Relaxed crystal structures

La5N4F (Immm), relaxed in r2SCAN:
{"group": "Immm", "cell": {"a": 3.713, "b": 5.277, "c": 18.788}, "sites": [["La", "2a", 0, 0, 0], ["La", "4i", 0, 0, 0.1999], ["La", "4i", 0, 0, 0.3905], ["N", "4j", 0.5, 0, 0.0957], ["N", "4j", 0.5, 0, 0.3051], ["F", "2d", 0.5, 0, 0.5]]}

La2TlN (Cmcm), relaxed in r2SCAN:
{"group": "Cmcm", "cell": {"a": 3.713, "b": 20.339, "c": 5.201}, "sites": [["La", "4c", 0, 0.1118, 0.25], ["La", "4c", 0, 0.2886, 0.25], ["Tl", "4c", 0, 0.4557, 0.25], ["N", "4c", 0, 0.6964, 0.25]]}

La2GaN (Cmcm), relaxed in r2SCAN:
{"group": "Cmcm", "cell": {"a": 3.707, "b": 19.494, "c": 5.045}, "sites": [["La", "4c", 0, 0.1029, 0.25], ["La", "4c", 0, 0.2912, 0.25], ["Ga", "4c", 0, 0.4585, 0.25], ["N", "4c", 0, 0.695, 0.25]]}

La2GaN (C2/m), no spin, relaxed in r2SCAN:
{"group": "C2/m", "cell": {"a": 19.345, "b": 3.645, "c": 5.22, "beta": 94.64}, "sites": [["La", "4i", 0.1017, 0, 0.2018], ["La", "4i", 0.2912, 0, 0.2626], ["Ga", "4i", 0.4569, 0, 0.3061], ["N", "4i", 0.6983, 0, 0.2374]]}

La2AgN (Cmcm), relaxed in r2SCANh:
{"group": "Cmcm", "cell": {"a": 3.712, "b": 18.729, "c": 5.253}, "sites": [["La", "4c", 0, 0.1013, 0.25], ["La", "4c", 0, 0.2928, 0.25], ["Ag", "4c", 0, 0.4627, 0.25], ["N", "4c", 0, 0.6938, 0.25]]}

LaNbN2 (Pnma), relaxed in r2SCAN:
{"group": "Pnma", "cell": {"a": 5.901, "b": 3.446, "c": 11.111}, "sites": [["La", "4c", 0.0787, 0.25, 0.1373], ["Nb", "4c", 0.4234, 0.25, 0.8908], ["N", "4c", 0.1658, 0.25, 0.7521], ["N", "4c", 0.2115, 0.25, 0.4826]]}

LaNbN2 (P4/nmm), relaxed in r2SCAN:
{"group": "P4/nmm", "origin": 2, "cell": {"a": 3.913, "c": 8.139}, "sites": [["La", "2c", 0.25, 0.25, 0.8591], ["Nb", "2c", 0.25, 0.25, 0.4062], ["N", "2c", 0.25, 0.25, 0.1671], ["N", "2b", 0.75, 0.25, 0.5]]}

BaMoN2 (P4/nmm), no spin, relaxed in r2SCAN:
{"group": "P4/nmm", "origin": 2, "cell": {"a": 4.028, "c": 8.103}, "sites": [["Ba", "2c", 0.25, 0.25, 0.8333], ["Mo", "2c", 0.25, 0.25, 0.4139], ["N", "2c", 0.25, 0.25, 0.19], ["N", "2b", 0.75, 0.25, 0.5]]}

La3CuN3 (P4/mmm), relaxed in r2SCAN:
{"group": "P4/mmm", "cell": {"a": 3.77, "c": 8.727}, "sites": [["La", "1a", 0, 0, 0], ["La", "2h", 0.5, 0.5, 0.2896], ["Cu", "1b", 0, 0, 0.5], ["N", "1c", 0.5, 0.5, 0], ["N", "2g", 0, 0, 0.2853]]}

La5N4 (Immm), relaxed in r2SCAN:
{"group": "Immm", "cell": {"a": 3.709, "b": 5.324, "c": 18.903}, "sites": [["La", "2a", 0, 0, 0], ["La", "4i", 0, 0, 0.1991], ["La", "4i", 0, 0, 0.3897], ["N", "4j", 0.5, 0, 0.0985], ["N", "4j", 0.5, 0, 0.3041]]}
